Relaxed point defects in AgC6F5 (Cmcm)

Each is one defect in a periodic cell, named by the atoms that it adds and removes. Nearby atoms may have rearranged, and its site needn't be the most stable one. Unless it was free, the lattice is the bulk crystal's, which may come from another functional.

One Ag vacancy (Ag7C48F40), relaxed in r2SCAN+rVV10:
95
Lattice="0 0 -11.034 9.6771 0 16.551 0 -11.2783 0" pbc="T T T"
C 1.193 -3.841 -7.038
C 1.171 -2.461 -7.025
C 3.794 -1.741 -4.351
F 2.676 -1.016 -4.388
F 2.368 -9.394 -4.315
C 1.18 -8.768 -4.323
C 1.211 -7.388 -4.314
C 0.012 -6.689 -4.309
F 2.361 -6.71 -4.306
F 0.019 -5.364 -4.302
F 2.556 -3.703 -4.337
C 3.768 -3.123 -4.331
C 1.162 -2.457 -1.769
F 2.361 -1.842 -1.835
C 1.19 -3.83 -1.604
C 4.642 -10.134 -1.498
F 2.29 -10.029 -1.48
C 3.466 -9.398 -1.501
C 3.544 -8.018 -1.525
F 2.377 -7.354 -1.544
C 4.751 -7.31 -1.531
F 2.349 -4.503 -1.537
F 4.598 -0.182 -1.51
Ag 4.771 -5.611 -0.159
F 6.987 -1.009 1.133
F 4.602 -11.041 1.206
F 2.351 -6.718 1.219
F 2.376 -3.866 1.228
C 4.749 -3.913 1.215
F 7.113 -3.696 1.181
C 3.543 -3.204 1.211
C 5.899 -3.118 1.187
C 3.467 -1.823 1.191
C 5.87 -1.736 1.169
F 2.292 -1.19 1.172
C 4.644 -1.089 1.191
C 1.193 -7.392 1.287
F 2.364 -9.379 1.522
C 1.164 -8.764 1.455
Ag 4.836 -5.611 2.598
C 8.499 -2.459 3.749
F 7.298 -1.846 3.684
C 8.473 -3.831 3.914
C 5.022 -10.132 4.016
F 7.374 -10.034 4.033
C 3.797 -9.483 4.036
C 6.2 -9.4 4.012
C 3.77 -8.101 4.013
C 6.126 -8.019 3.988
F 2.558 -7.521 4.017
F 7.295 -7.359 3.968
C 4.922 -7.308 3.982
F 2.339 -4.527 3.987
F 7.316 -4.507 3.982
F 2.362 -1.842 4.003
F 5.062 -0.181 4.006
F 2.679 -10.208 4.075
Ag 4.902 -5.611 5.357
F 5.058 -11.042 6.721
F 7.318 -6.714 6.735
F 9.675 -5.365 6.672
C 4.92 -3.915 6.733
F 7.293 -3.863 6.746
C 6.124 -3.203 6.729
C 6.197 -1.823 6.709
F 7.371 -1.188 6.69
C 5.019 -1.09 6.707
C 8.476 -7.39 6.804
C 9.673 -6.694 6.751
F 7.301 -9.375 7.041
C 8.502 -8.762 6.972
C 9.671 -9.492 7.106
Ag 4.836 -5.613 8.116
Ag 9.67 -0.025 8.139
C 5.899 -8.106 9.534
F 7.114 -7.53 9.538
F 9.666 -5.858 9.497
F 7.318 -4.523 9.506
C 9.667 -4.533 9.507
C 8.466 -3.84 9.514
C 8.49 -2.459 9.527
F 7.299 -1.839 9.522
C 9.669 -1.708 9.531
F 6.985 -10.217 9.593
C 5.869 -9.488 9.556
Ag 9.67 -11.251 10.878
C 9.674 -9.514 12.225
F 7.305 -9.37 12.232
C 8.499 -8.756 12.226
C 8.483 -7.376 12.235
F 7.34 -6.685 12.242
Ag 9.669 -11.195 13.618
C 9.668 -1.729 14.65
C 9.671 -4.528 14.999
F 9.672 -5.857 15.076
